Relaxed crystal structures

Ba2Ag2WTe5 (R-3m), relaxed in r2SCAN:
{"group": "R-3m", "cell": {"a": 4.546, "c": 56.07}, "sites": [["Ag", "6c", 0, 0, 0.2608], ["Ba", "6c", 0, 0, 0.1269], ["W", "3a", 0, 0, 0], ["Te", "3b", 0, 0, 0.5], ["Te", "6c", 0, 0, 0.3109], ["Te", "6c", 0, 0, 0.4201]]}

Ba2Ag2WTe5 (P-3), relaxed in r2SCAN:
{"group": "P-3", "cell": {"a": 9.799, "c": 23.729}, "sites": [["W", "6g", 0.3001, 0.4886, 0.0054], ["Te", "2d", "1/3", "2/3", 0.0958], ["Te", "6g", 0.0336, 0.2687, 0.0649], ["Te", "6g", 0.4648, 0.3741, 0.0732], ["Ag", "2c", 0, 0, 0.1112], ["Ag", "2d", "2/3", "1/3", 0.1663], ["Ag", "2d", "1/3", "2/3", 0.2169], ["Ag", "6g", 0.8274, 0.6654, 0.2054], ["Te", "2c", 0, 0, 0.233], ["Te", "6g", 0.5019, 0.0024, 0.2391], ["Ba", "2d", "2/3", "1/3", 0.3273], ["Ba", "6g", 0.1664, 0.3324, 0.3245], ["Te", "2d", "1/3", "2/3", 0.412], ["Te", "6g", 0.8341, 0.6684, 0.4127], ["Ba", "1b", 0, 0, 0.5], ["Ba", "3f", 0.5, 0, 0.5]]}

Ba2Ag2WTe5 (P-1), relaxed in r2SCAN:
{"group": "P-1", "cell": {"a": 9.533, "b": 8.858, "c": 31.543, "alpha": 90.37, "beta": 87.68, "gamma": 92.48}, "sites": [["W", "2i", 0.8465, 0.9721, 0.9986], ["W", "2i", 0.0965, 0.7236, 0.9971], ["W", "2i", 0.347, 0.4741, 0.9958], ["W", "2i", 0.5978, 0.2229, 0.9979], ["Te", "2i", 0.9778, 0.0994, 0.0664], ["Te", "2i", 0.2209, 0.8476, 0.0658], ["Te", "2i", 0.4663, 0.5958, 0.0663], ["Te", "2i", 0.7222, 0.3442, 0.0676], ["Te", "2i", 0.8431, 0.7195, 0.0499], ["Te", "2i", 0.0934, 0.4688, 0.0469], ["Te", "2i", 0.3407, 0.2204, 0.047], ["Te", "2i", 0.5902, 0.9685, 0.0485], ["Ag", "2i", 0.5875, 0.2154, 0.1688], ["Ag", "2i", 0.0871, 0.214, 0.1685], ["Ag", "2i", 0.8392, 0.716, 0.1617], ["Ag", "2i", 0.3383, 0.7119, 0.1701], ["Te", "2i", 0.3328, 0.0413, 0.1801], ["Te", "2i", 0.8298, 0.0407, 0.1821], ["Te", "2i", 0.5861, 0.5428, 0.1829], ["Te", "2i", 0.0819, 0.5407, 0.1795], ["Ba", "2i", 0.0701, 0.8708, 0.247], ["Ba", "2i", 0.5713, 0.8726, 0.2483], ["Ba", "2i", 0.3213, 0.3721, 0.2475], ["Ba", "2i", 0.8234, 0.3732, 0.2481], ["Te", "2i", 0.809, 0.7006, 0.3133], ["Te", "2i", 0.3074, 0.6998, 0.3128], ["Te", "2i", 0.0593, 0.1993, 0.3129], ["Te", "2i", 0.5586, 0.201, 0.3131], ["Ba", "2i", 0.5458, 0.529, 0.3784], ["Ba", "2i", 0.0461, 0.5285, 0.3785], ["Ba", "2i", 0.7964, 0.0291, 0.3784], ["Ba", "2i", 0.2961, 0.0286, 0.3783], ["Te", "2i", 0.2854, 0.358, 0.443], ["Te", "2i", 0.7852, 0.3582, 0.443], ["Te", "2i", 0.5355, 0.8582, 0.443], ["Te", "2i", 0.0355, 0.8581, 0.443], ["Ag", "2i", 1.0305, 0.189, 0.4664], ["Ag", "2i", 0.5305, 0.1887, 0.4664], ["Ag", "2i", 0.2806, 0.6889, 0.4664], ["Ag", "2i", 0.7805, 0.689, 0.4663]]}

WTe (P63/m), relaxed in r2SCAN:
{"group": "P6_3/m", "cell": {"a": 9.412, "c": 4.538}, "sites": [["W", "6h", 0.131, 0.1835, 0.25], ["Te", "6h", 0.3918, 0.1131, 0.25]]}

Ba2Ag2WTe5 (P1), relaxed in r2SCAN:
{"group": "P1", "cell": {"a": 9.448, "b": 4.66, "c": 43.247, "alpha": 89.88, "beta": 89.54, "gamma": 90.3}, "sites": [["W", "1a", 0.0344, 0.25, 0.0357], ["W", "1a", 0.8353, 0.2487, 0.9931], ["W", "1a", 0.1042, 0.252, 0.9766], ["W", "1a", 0.9466, 0.7506, 0.9677], ["W", "1a", 0.1482, 0.7518, 0.0101], ["W", "1a", 0.8794, 0.7485, 0.027], ["Te", "1a", 0.3258, 0.2533, 0.0201], ["Te", "1a", 0.7432, 0.2465, 0.0559], ["Te", "1a", 0.9009, 0.2511, 0.9292], ["Te", "1a", 0.6518, 0.7466, 0.9827], ["Te", "1a", 0.2318, 0.753, 0.9465], ["Te", "1a", 0.0892, 0.7498, 0.0743], ["Ba", "1a", 0.7719, 0.7457, 0.1211], ["Te", "1a", 0.5215, 0.2424, 0.149], ["Te", "1a", 1.0108, 0.248, 0.1521], ["Ag", "1a", 0.2675, 0.2381, 0.1855], ["Ag", "1a", 0.7589, 0.242, 0.1893], ["Ag", "1a", 0.4702, 0.7405, 0.1841], ["Ag", "1a", 0.9919, 0.7472, 0.1892], ["Te", "1a", 0.2488, 0.7437, 0.2299], ["Te", "1a", 0.7467, 0.7395, 0.2319], ["Ba", "1a", 0.4976, 0.2411, 0.2587], ["Ba", "1a", 0.9978, 0.242, 0.2586], ["Te", "1a", 0.2451, 0.3336, 0.3224], ["Te", "1a", 0.4961, 0.7401, 0.3223], ["Te", "1a", 0.747, 0.1469, 0.3226], ["Te", "1a", 0.9959, 0.7408, 0.3224], ["Ba", "1a", 0.4939, 0.239, 0.382], ["Ba", "1a", 0.9938, 0.2396, 0.3823], ["Te", "1a", 0.2426, 0.7423, 0.4159], ["Te", "1a", 0.7424, 0.7348, 0.416], ["Ag", "1a", 0.242, 0.2404, 0.4562], ["Ag", "1a", 0.7416, 0.2349, 0.4562], ["Ag", "1a", 0.4903, 0.7349, 0.4559], ["Ag", "1a", 0.9913, 0.7408, 0.4559], ["Te", "1a", 0.49, 0.233, 0.4963], ["Te", "1a", 0.9903, 0.2409, 0.4963], ["Ba", "1a", 0.2388, 0.7365, 0.5303], ["Ba", "1a", 0.7388, 0.736, 0.5297], ["Te", "1a", 0.2368, 0.2354, 0.5893], ["Te", "1a", 0.4886, 0.6343, 0.5892], ["Te", "1a", 0.7365, 0.2347, 0.5892], ["Te", "1a", 0.9845, 0.8358, 0.5892], ["Ba", "1a", 0.2339, 0.7339, 0.649], ["Ba", "1a", 0.7348, 0.7334, 0.6496], ["Te", "1a", 0.4832, 0.2291, 0.6811], ["Te", "1a", 0.9833, 0.2362, 0.6822], ["Ag", "1a", 0.2352, 0.2378, 0.7221], ["Ag", "1a", 0.7284, 0.2307, 0.7227], ["Ag", "1a", 0.4823, 0.7296, 0.7225], ["Ag", "1a", 0.9789, 0.734, 0.723], ["Te", "1a", 0.2311, 0.7374, 0.7618], ["Te", "1a", 0.7277, 0.7284, 0.7623], ["Ba", "1a", 0.4747, 0.2339, 0.7977], ["Ba", "1a", 0.9813, 0.233, 0.7963], ["Te", "1a", 0.2215, 0.3212, 0.8585], ["Te", "1a", 0.473, 0.7333, 0.8578], ["Te", "1a", 0.7291, 0.1384, 0.8537], ["Te", "1a", 0.9807, 0.7301, 0.8559], ["Ba", "1a", 0.5126, 0.2413, 0.9201]]}

Ba2Ag2WTe5 (P-1), relaxed in r2SCAN:
{"group": "P-1", "cell": {"a": 9.407, "b": 4.694, "c": 43.854, "alpha": 86.91, "beta": 92.68, "gamma": 90.08}, "sites": [["W", "2i", 0.0425, 0.233, 0.0339], ["W", "2i", 0.842, 0.2551, 0.9891], ["W", "2i", 0.1148, 0.2623, 0.9763], ["Te", "2i", 0.3344, 0.2396, 0.0224], ["Te", "2i", 0.7544, 0.2242, 0.0499], ["Te", "2i", 0.9094, 0.2864, 0.9272], ["Ag", "2i", 0.1582, 0.1962, 0.1079], ["Ag", "2i", 0.6748, 0.194, 0.111], ["Te", "2i", 0.4231, 0.1824, 0.1404], ["Te", "2i", 0.9235, 0.1734, 0.1473], ["Ba", "2i", 0.1822, 0.6643, 0.1726], ["Ba", "2i", 0.6769, 0.6627, 0.1743], ["Te", "2i", 0.1922, 0.1339, 0.2364], ["Te", "2i", 0.6936, 0.1315, 0.237], ["Te", "2i", 0.4424, 0.7259, 0.2368], ["Te", "2i", 0.9439, 0.5392, 0.2369], ["Ba", "2i", 0.2058, 0.6037, 0.2955], ["Ba", "2i", 0.706, 0.6024, 0.2957], ["Te", "2i", 0.4631, 0.09, 0.3291], ["Te", "2i", 0.9633, 0.0822, 0.3292], ["Ag", "2i", 0.4712, 0.5691, 0.3686], ["Ag", "2i", 0.9716, 0.5634, 0.3687], ["Ag", "2i", 0.2221, 0.0692, 0.3686], ["Ag", "2i", 0.7215, 0.0631, 0.3686], ["Te", "2i", 0.2302, 0.5502, 0.4085], ["Te", "2i", 0.73, 0.542, 0.4084], ["Ba", "2i", 0.4873, 0.0295, 0.4415], ["Ba", "2i", 0.9872, 0.0294, 0.4414], ["Te", "1h", 0.5, 0.5, 0.5], ["Te", "1g", 0, 0.5, 0.5], ["Te", "2i", 0.2495, 0.1023, 0.5]]}

BaAgTe2 (C2/c), relaxed in r2SCAN:
{"group": "C2/c", "cell": {"a": 22.968, "b": 4.796, "c": 9.608, "beta": 102.05}, "sites": [["Ag", "8f", 0.2499, 0.4943, 0.3756], ["Ba", "8f", 0.1123, 0.4995, 0.056], ["Te", "4a", 0, 0, 0], ["Te", "4e", 0, 0.3824, 0.25], ["Te", "8f", 0.1752, 0.0067, 0.8372]]}

BaAgTe2 (P21/c), relaxed in r2SCAN:
{"group": "P2_1/c", "cell": {"a": 11.248, "b": 4.809, "c": 9.63, "beta": 90.13}, "sites": [["Ag", "4e", 0.0001, 0.2254, 0.1182], ["Ba", "4e", 0.2743, 0.7092, 0.1267], ["Te", "4e", 0.1482, 0.2326, 0.3708], ["Te", "4e", 0.4993, 0.1827, 0.1193]]}

Ba2Ag2WTe5 (P-1), relaxed in r2SCAN:
{"group": "P-1", "cell": {"a": 6.929, "b": 6.975, "c": 39.685, "alpha": 93.64, "beta": 90.21, "gamma": 90.1}, "sites": [["W", "2i", 0.0617, 0.9624, 0.0468], ["W", "2i", 0.2602, 0.0715, 0.9935], ["W", "2i", 0.9389, 0.2566, 0.0123], ["Te", "2i", 0.7187, 0.1535, 0.0652], ["Te", "2i", 0.3859, 0.7551, 0.0285], ["Te", "2i", 0.8593, 0.6245, 0.0447], ["Te", "2i", 0.2753, 0.2927, 0.0531], ["Te", "2i", 0.0565, 0.9123, 0.1264], ["Te", "2i", 0.5082, 0.3925, 0.1465], ["Ba", "2i", 0.5433, 0.8776, 0.1271], ["Ba", "2i", 0.0125, 0.409, 0.1275], ["Ag", "2i", 0.2546, 0.1397, 0.1834], ["Ag", "2i", 0.7131, 0.6089, 0.1948], ["Te", "2i", 0.5052, 0.918, 0.2216], ["Te", "2i", 0.013, 0.405, 0.221], ["Ba", "2i", 0.0003, 0.916, 0.2548], ["Ba", "2i", 0.4896, 0.4093, 0.2582], ["Te", "2i", 0.1338, 0.586, 0.3215], ["Te", "2i", 0.3476, 0.0725, 0.3212], ["Te", "2i", 0.8597, 0.2878, 0.3212], ["Te", "2i", 0.6465, 0.7995, 0.3206], ["Ba", "2i", -0.0029, 0.959, 0.3835], ["Ba", "2i", 0.4986, 0.4588, 0.3817], ["Te", "2i", 0.4987, 0.9722, 0.4204], ["Te", "2i", -0.0013, 0.4723, 0.4206], ["Ag", "2i", 0.2515, 0.2339, 0.4603], ["Ag", "2i", 0.752, 0.2392, 0.4604], ["Ag", "2i", 0.2484, 0.7341, 0.4603], ["Ag", "2i", 0.7458, 0.7379, 0.4603], ["Te", "1b", 0, 0, 0.5], ["Te", "1h", 0.5, 0.5, 0.5]]}

Ba2Ag2WTe5 (P1), relaxed in r2SCAN:
{"group": "P1", "cell": {"a": 9.608, "b": 4.681, "c": 44.358, "alpha": 89.98, "beta": 85.28, "gamma": 89.95}, "sites": [["W", "1a", 0.035, 0.25, 0.0331], ["W", "1a", 0.8413, 0.2504, 0.9942], ["W", "1a", 0.107, 0.2501, 0.9744], ["W", "1a", 0.955, 0.7503, 0.968], ["W", "1a", 0.1487, 0.7499, 0.0069], ["W", "1a", 0.883, 0.7503, 0.0266], ["Te", "1a", 0.3221, 0.2496, 0.0142], ["Te", "1a", 0.7468, 0.2504, 0.0566], ["Te", "1a", 0.903, 0.2505, 0.931], ["Te", "1a", 0.6678, 0.7507, 0.9869], ["Te", "1a", 0.2432, 0.7499, 0.9445], ["Te", "1a", 0.087, 0.7498, 0.0701], ["Ba", "1a", 0.7713, 0.7503, 0.1195], ["Te", "1a", 0.5211, 0.2502, 0.1488], ["Te", "1a", 1.0051, 0.25, 0.1471], ["Ag", "1a", 0.2381, 0.2503, 0.1813], ["Ag", "1a", 0.752, 0.2494, 0.1858], ["Ag", "1a", 0.4209, 0.7499, 0.1759], ["Ag", "1a", 0.9836, 0.7501, 0.1839], ["Te", "1a", 0.2182, 0.7536, 0.2252], ["Te", "1a", 0.7274, 0.7473, 0.2263], ["Ba", "1a", 0.4665, 0.2507, 0.2498], ["Ba", "1a", 0.9614, 0.2506, 0.2527], ["Te", "1a", 0.4412, 0.7503, 0.313], ["Te", "1a", 0.9408, 0.7505, 0.3143], ["Te", "1a", 0.1916, 0.3524, 0.3137], ["Te", "1a", 0.69, 0.1482, 0.314], ["Ba", "1a", 0.4187, 0.2501, 0.3715], ["Ba", "1a", 0.9189, 0.2508, 0.3721], ["Te", "1a", 0.1567, 0.7551, 0.4046], ["Te", "1a", 0.6559, 0.7453, 0.4045], ["Ag", "1a", 0.1429, 0.2541, 0.4434], ["Ag", "1a", 0.641, 0.2463, 0.4433], ["Ag", "1a", 0.392, 0.746, 0.4429], ["Ag", "1a", 0.8913, 0.754, 0.4428], ["Te", "1a", 0.3772, 0.2447, 0.4821], ["Te", "1a", 0.8771, 0.255, 0.4819], ["Ba", "1a", 0.1148, 0.7503, 0.5141], ["Ba", "1a", 0.615, 0.7494, 0.5143], ["Te", "1a", 0.0933, 0.2502, 0.5713], ["Te", "1a", 0.5929, 0.2493, 0.5716], ["Te", "1a", 0.3429, 0.6352, 0.572], ["Te", "1a", 0.8429, 0.8643, 0.572], ["Ba", "1a", 0.0709, 0.7499, 0.6294], ["Ba", "1a", 0.5711, 0.7491, 0.6299], ["Te", "1a", 0.0488, 0.2504, 0.6874], ["Te", "1a", 0.5487, 0.2496, 0.6886], ["Te", "1a", 0.7983, 0.6434, 0.6874], ["Te", "1a", 0.3001, 0.8573, 0.687], ["Ba", "1a", 0.5236, 0.7496, 0.7513], ["Ba", "1a", 0.0286, 0.7499, 0.7484], ["Te", "1a", 0.7719, 0.2467, 0.7759], ["Te", "1a", 0.2627, 0.2532, 0.7748], ["Ag", "1a", 0.7518, 0.7503, 0.8198], ["Ag", "1a", 0.2379, 0.7511, 0.8153], ["Ag", "1a", 0.569, 0.2506, 0.8251], ["Ag", "1a", 0.0067, 0.2502, 0.8172], ["Te", "1a", 0.4688, 0.7502, 0.8522], ["Te", "1a", -0.0151, 0.7502, 0.8539], ["Ba", "1a", 0.2187, 0.2501, 0.8816]]}

Ba2Ag2WTe5 (P-1), relaxed in r2SCAN:
{"group": "P-1", "cell": {"a": 6.672, "b": 7.008, "c": 28.881, "alpha": 85.03, "beta": 90.08, "gamma": 89.97}, "sites": [["Ag", "2i", 0.0553, 0.2499, 0.2402], ["Ag", "2i", 0.1151, 0.419, 0.725], ["Ag", "2i", 0.3565, 0.3334, 0.1562], ["Ag", "2i", 0.4837, 0.4354, 0.2475], ["Ba", "2i", 0.2462, 0.9773, 0.0662], ["Ba", "2i", 0.2518, 0.5153, 0.9413], ["Ba", "2i", 0.2922, 0.8952, 0.3184], ["Ba", "2i", 0.2605, 0.0575, 0.8185], ["W", "2i", 0.1761, 0.6238, 0.5028], ["W", "2i", 0.1775, 0.1249, 0.503], ["Te", "2i", 0.0812, 0.3501, 0.5711], ["Te", "2i", 0.0815, 0.8501, 0.5707], ["Te", "2i", 0.2285, 0.4021, 0.3182], ["Te", "2i", 0.2421, 0.9643, 0.19], ["Te", "2i", 0.2102, 0.0583, 0.7015], ["Te", "2i", 0.2495, 0.4775, 0.0652], ["Te", "2i", 0.2379, 0.5495, 0.8198], ["Te", "2i", 0.2531, 0.015, 0.9425], ["Te", "2i", 0.4259, 0.8933, 0.4497], ["Te", "2i", 0.4293, 0.3926, 0.4509]]}
